Relaxed structures: Cmcm AgCuS(010) on P4mm BaTiO3(100)

1 cell of AgCuS(010) on 2 of BaTiO3(100), with [100] along [010]; the film is strained by +1.1% and −0.4% in the plane and −0.4% along its normal. The learned potential PET-MAD placed the film on the substrate, for up to three pairs of terminations. DFT then relaxed up to 6 Å on each side of the interface, with the rest of the substrate held and the rest of the film rigid, and the same atoms of each slab alone.

The interface (14 Ag, 10 Ba, 14 Cu, 30 O, 14 S and 10 Ti atoms), relaxed in r2SCAN+rVV10:
92
Lattice="3.9762 0 0 0 8.0758 0 0 0 57.6" pbc="T T F"
O 0.096 1.929 7.09
O 2.035 3.887 7.112
O 0.096 5.967 7.09
O 2.035 7.925 7.112
Ti 1.912 2.096 7.222
Ti 1.912 6.134 7.222
Ba 3.957 0.009 9.023
Ba 3.957 4.047 9.023
O 2.011 1.966 9.102
O 2.011 6.004 9.102
O 0.048 1.962 11.09
Ti 1.919 2.101 11.107
O 2.007 3.935 11.092
O 0.048 6 11.09
Ti 1.919 6.139 11.107
O 2.007 7.973 11.092
Ba 0 0.013 13.076
O 1.988 1.974 13.076
Ba 0 4.051 13.076
O 1.988 6.012 13.076
O 0 1.974 15.064
Ti 1.988 2.087 15.064
O 1.988 3.953 15.064
O 0 6.012 15.064
Ti 1.988 6.125 15.064
O 1.988 7.991 15.064
Ba 0 0.013 17.052
O 1.988 1.974 17.052
Ba 0 4.051 17.052
O 1.988 6.012 17.052
O 0 1.974 19.04
Ti 1.988 2.087 19.04
O 1.988 3.953 19.04
O 0 6.012 19.04
Ti 1.988 6.125 19.04
O 1.988 7.991 19.04
Ba 3.976 0.01 21.011
O 1.987 1.97 21.001
Ba 3.975 4.047 21.006
O 1.986 6.014 21.003
O 3.975 1.986 23.034
O 1.985 3.971 23.023
O 3.971 6.018 23.034
Ti 1.984 2.073 23.066
Ti 1.99 6.105 23.064
O 1.985 8.008 23.051
Ba 3.969 0.016 24.93
O 1.987 2.007 24.949
Ba 3.973 4.052 24.918
O 1.985 5.969 24.944
S 1.956 7.901 27.706
Cu 3.943 7.911 28.723
Ag 1.952 5.891 29.024
Ag 1.949 1.816 29.058
Cu 3.935 3.648 29.674
S 1.947 3.897 30.382
S 3.931 7.839 31.043
Cu 1.943 7.853 32.076
Ag 3.929 1.778 32.407
Ag 3.929 5.889 32.514
Cu 1.939 3.838 32.711
S 3.928 3.801 33.757
S 1.94 7.839 34.369
Cu 3.928 7.838 35.431
Ag 1.94 1.782 35.737
Ag 1.938 5.814 35.726
Cu 3.927 3.799 36.039
S 1.94 3.801 37.102
S 3.928 7.839 37.714
Cu 1.939 7.838 38.776
Ag 3.928 1.782 39.082
Ag 3.926 5.814 39.071
Cu 1.939 3.799 39.383
S 3.928 3.801 40.446
S 1.94 7.839 41.059
Cu 3.928 7.838 42.121
Ag 1.94 1.782 42.427
Ag 1.938 5.814 42.416
Cu 3.927 3.799 42.728
S 1.94 3.801 43.791
S 3.928 7.839 44.403
Cu 1.938 7.835 45.464
Ag 3.929 1.809 45.727
Ag 3.93 5.784 45.712
Cu 1.946 3.795 46.082
S 3.934 3.801 47.135
S 1.943 7.839 47.799
Cu 3.933 7.822 48.517
Ag 1.948 1.845 49.086
Ag 1.95 5.747 49.081
Cu 3.939 3.795 49.493
S 1.951 3.799 50.518

The strained slab of Cmcm AgCuS(010) alone (14 Ag, 14 Cu and 14 S atoms), relaxed in r2SCAN+rVV10:
42
Lattice="3.9762 0 0 0 8.0758 0 0 0 36" pbc="T T F"
S 1.933 7.875 6.583
Cu 3.922 7.855 7.575
Ag 1.934 1.725 8.038
Ag 1.932 5.925 8.018
Cu 3.922 3.429 8.746
S 1.933 3.885 9.31
S 3.921 7.821 9.955
Cu 1.932 7.844 11
Ag 3.918 1.782 11.299
Ag 3.917 5.89 11.454
Cu 1.928 3.824 11.629
S 3.916 3.797 12.691
S 1.928 7.835 13.303
Cu 3.916 7.833 14.366
Ag 1.929 1.778 14.672
Ag 1.926 5.81 14.661
Cu 3.916 3.796 14.973
S 1.928 3.797 16.036
S 3.916 7.835 16.648
Cu 1.928 7.833 17.71
Ag 3.917 1.778 18.016
Ag 3.915 5.81 18.005
Cu 1.928 3.796 18.318
S 3.916 3.797 19.38
S 1.928 7.835 19.993
Cu 3.916 7.833 21.055
Ag 1.929 1.778 21.361
Ag 1.926 5.81 21.35
Cu 3.916 3.796 21.663
S 1.928 3.797 22.725
S 3.916 7.835 23.337
Cu 1.927 7.831 24.398
Ag 3.919 5.78 24.646
Ag 3.918 1.805 24.662
Cu 1.934 3.791 25.016
S 3.922 3.797 26.069
S 1.932 7.835 26.733
Cu 3.921 7.818 27.451
Ag 1.936 1.841 28.02
Ag 1.939 5.743 28.015
Cu 3.927 3.791 28.427
S 1.94 3.795 29.453

The interface (14 Ag, 10 Ba, 14 Cu, 30 O, 14 S and 10 Ti atoms), relaxed in r2SCAN+rVV10:
92
Lattice="3.9762 0 0 0 8.0758 0 0 0 57.6" pbc="T T F"
Ba 0.01 0.02 7.331
O 1.981 1.968 7.286
Ba 0.01 4.058 7.331
O 1.981 6.006 7.286
O 3.968 1.98 9.196
Ti 2.004 2.074 9.179
O 1.986 3.969 9.189
O 3.968 6.018 9.196
Ti 2.004 6.112 9.179
O 1.986 8.007 9.189
Ba 0.004 0.014 11.236
O 1.986 1.972 11.226
Ba 0.004 4.052 11.236
O 1.986 6.01 11.226
O 0 1.974 13.196
Ti 1.988 2.087 13.196
O 1.988 3.953 13.196
O 0 6.012 13.196
Ti 1.988 6.125 13.196
O 1.988 7.991 13.196
Ba 0 0.013 15.184
O 1.988 1.974 15.184
Ba 0 4.051 15.184
O 1.988 6.012 15.184
O 0 1.974 17.172
Ti 1.988 2.087 17.172
O 1.988 3.953 17.172
O 0 6.012 17.172
Ti 1.988 6.125 17.172
O 1.988 7.991 17.172
Ba 0 0.013 19.161
O 1.988 1.974 19.161
Ba 0 4.051 19.161
O 1.988 6.012 19.161
Ti 1.924 2.097 21.119
O 2.003 3.932 21.146
O 0.045 6.009 21.142
Ti 1.928 6.141 21.147
O 2.003 7.989 21.147
O 0.039 1.97 21.152
O 2.027 6.002 23.115
Ba 3.954 0.008 23.209
O 1.998 1.969 23.159
Ba 3.958 4.052 23.22
Ti 1.919 2.082 25.017
Ti 1.899 6.16 25.038
O 2.028 3.874 25.145
O 0.093 5.996 25.062
O 2.025 7.96 25.128
O 0.074 1.918 25.22
S 2.165 5.89 27.581
Cu 0.177 5.875 28.535
Ag 2.141 3.786 28.693
Ag 2.145 7.936 28.799
Cu 0.154 1.825 29.382
S 2.142 1.859 30.157
S 0.144 5.853 30.84
Cu 2.132 5.861 31.865
Ag 0.145 7.854 32.223
Ag 0.147 3.879 32.26
Cu 2.134 1.834 32.494
S 0.147 1.817 33.544
S 2.135 5.855 34.156
Cu 0.147 5.853 35.218
Ag 2.133 3.83 35.513
Ag 2.136 7.874 35.524
Cu 0.147 1.815 35.826
S 2.135 1.817 36.889
S 0.147 5.855 37.501
Cu 2.135 5.853 38.563
Ag 0.145 3.83 38.858
Ag 0.148 7.874 38.869
Cu 2.135 1.815 39.17
S 0.147 1.817 40.233
S 2.135 5.855 40.846
Cu 0.147 5.853 41.908
Ag 2.133 3.83 42.203
Ag 2.136 7.874 42.214
Cu 0.147 1.815 42.515
S 2.135 1.817 43.578
S 0.147 5.855 44.19
Cu 2.134 5.851 45.251
Ag 0.15 3.8 45.499
Ag 0.148 7.901 45.514
Cu 2.141 1.81 45.869
S 0.153 1.816 46.922
S 2.139 5.855 47.586
Cu 0.152 5.838 48.304
Ag 2.145 3.763 48.867
Ag 2.143 7.937 48.873
Cu 0.158 1.811 49.28
S 2.147 1.815 50.305
